Relaxed surfaces of Ta2Cr3Si (P63/mmc)

Miller indices refer to the conventional cell with roughly a = 4.8 Å, c = 8.1 Å. A slab's termination, or an adsorbate's site, needn't be the most stable one. Unless it was free, the lattice is the bulk crystal's, which may come from another functional.

A (10-10) slab (36 Cr, 12 Si and 24 Ta atoms), relaxed in r2SCAN:
72
Lattice="8.0616 0 0 0 9.6602 0 0 0 27.449" pbc="T T F"
Si 4.102 0.002 7.661
Si 7.99 0.002 7.661
Cr 6.046 1.318 8.233
Cr 6.046 8.343 8.227
Cr 6.046 3.641 8.34
Cr 6.046 6.016 8.338
Cr 2.015 9.658 8.77
Ta 0.523 2.309 8.925
Ta 3.508 2.309 8.925
Cr 2.015 4.824 8.941
Ta 0.521 7.352 8.916
Ta 3.51 7.352 8.916
Cr 6.046 2.436 10.159
Ta 4.524 4.828 10.206
Ta 7.568 4.828 10.206
Cr 6.046 7.226 10.152
Ta 4.554 0.003 10.318
Ta 7.538 0.003 10.318
Cr 2.015 3.649 10.839
Cr 2.015 6.008 10.832
Cr 2.015 1.153 10.917
Cr 2.015 8.513 10.909
Si 0.004 2.415 11.642
Si 4.027 2.415 11.642
Si 0.005 7.246 11.63
Si 4.026 7.246 11.63
Cr 6.046 5.99 12.346
Cr 6.046 1.172 12.384
Cr 6.046 3.667 12.352
Cr 6.046 8.493 12.377
Ta 0.529 0.003 13.038
Ta 3.502 0.003 13.038
Ta 0.527 4.828 13.004
Ta 3.504 4.828 13.004
Cr 2.015 2.422 13.092
Cr 2.015 7.241 13.07
Cr 6.046 0.004 14.379
Ta 4.558 2.417 14.445
Ta 7.535 2.417 14.445
Cr 6.046 4.823 14.357
Ta 4.56 7.242 14.411
Ta 7.533 7.242 14.411
Cr 2.015 1.255 15.103
Cr 2.015 3.578 15.097
Cr 2.015 6.073 15.065
Cr 2.015 8.412 15.072
Si 4.035 4.83 15.807
Si 8.058 4.83 15.807
Si 4.035 9.659 15.819
Si 8.057 9.659 15.819
Cr 6.046 6.092 16.532
Cr 6.046 8.392 16.54
Cr 6.046 1.237 16.617
Cr 6.046 3.596 16.61
Ta 0.524 7.242 17.131
Ta 3.507 7.242 17.131
Ta 0.494 2.417 17.243
Ta 3.537 2.417 17.243
Cr 2.015 0.019 17.297
Cr 2.015 4.81 17.29
Cr 6.046 2.421 18.508
Ta 4.554 4.936 18.524
Ta 7.539 4.936 18.524
Ta 4.552 9.554 18.533
Ta 7.541 9.554 18.533
Cr 6.046 7.247 18.679
Cr 2.015 1.229 19.111
Cr 2.015 3.604 19.109
Cr 2.015 5.927 19.216
Cr 2.015 8.562 19.222
Si 0.071 7.243 19.788
Si 3.96 7.243 19.788

A (10-10) slab with O added as an adsorbate (36 Cr, 1 O, 12 Si and 24 Ta atoms), relaxed in r2SCAN with the first 36 atoms held:
73
Lattice="8.0616 0 0 0 9.6602 0 0 0 27.449" pbc="T T F"
Si 4.102 0.002 6.411
Si 7.99 0.002 6.411
Cr 6.046 1.318 6.983
Cr 6.046 8.343 6.977
Cr 6.046 3.641 7.09
Cr 6.046 6.016 7.088
Cr 2.015 9.658 7.52
Ta 0.523 2.309 7.675
Ta 3.508 2.309 7.675
Cr 2.015 4.824 7.691
Ta 0.521 7.352 7.666
Ta 3.51 7.352 7.666
Cr 6.046 2.436 8.909
Cr 6.046 7.226 8.902
Ta 4.524 4.828 8.956
Ta 7.568 4.828 8.956
Ta 4.554 0.003 9.068
Ta 7.538 0.003 9.068
Cr 2.015 3.649 9.589
Cr 2.015 6.008 9.582
Cr 2.015 1.153 9.667
Cr 2.015 8.513 9.659
Si 0.004 2.415 10.392
Si 4.027 2.415 10.392
Si 0.005 7.246 10.38
Si 4.026 7.246 10.38
Cr 6.046 1.172 11.134
Cr 6.046 3.667 11.102
Cr 6.046 5.99 11.096
Cr 6.046 8.493 11.127
Ta 0.529 0.003 11.788
Ta 3.502 0.003 11.788
Cr 2.015 2.422 11.842
Ta 0.527 4.828 11.754
Ta 3.504 4.828 11.754
Cr 2.015 7.241 11.82
Cr 6.046 4.827 13.104
Cr 6.046 9.658 13.138
Ta 4.552 2.415 13.184
Ta 7.541 2.415 13.184
Ta 4.563 7.247 13.167
Ta 7.53 7.247 13.167
Cr 2.015 3.575 13.845
Cr 2.015 6.074 13.817
Cr 2.015 8.416 13.821
Cr 2.015 1.255 13.853
Si 4.036 0.001 14.59
Si 8.056 0.001 14.59
Si 4.034 4.829 14.553
Si 8.059 4.829 14.553
Cr 6.046 1.282 15.315
Cr 6.046 3.58 15.32
Cr 6.046 6.081 15.29
Cr 6.046 8.42 15.334
Ta 0.524 7.23 15.878
Ta 3.507 7.23 15.879
Cr 2.015 0.013 16.039
Ta 0.491 2.415 15.977
Ta 3.54 2.415 15.977
Cr 2.015 4.806 16.03
Ta 4.559 4.871 17.265
Ta 7.534 4.871 17.265
Cr 6.046 7.208 17.32
Cr 6.047 2.45 17.389
Ta 4.56 9.622 17.385
Ta 7.531 9.622 17.386
Cr 2.012 1.234 17.84
Cr 2.02 3.61 17.869
Cr 2.015 8.502 17.944
Cr 2.016 5.94 17.964
O 6.046 0.876 18.436
Si 0.038 7.225 18.513
Si 3.993 7.225 18.513
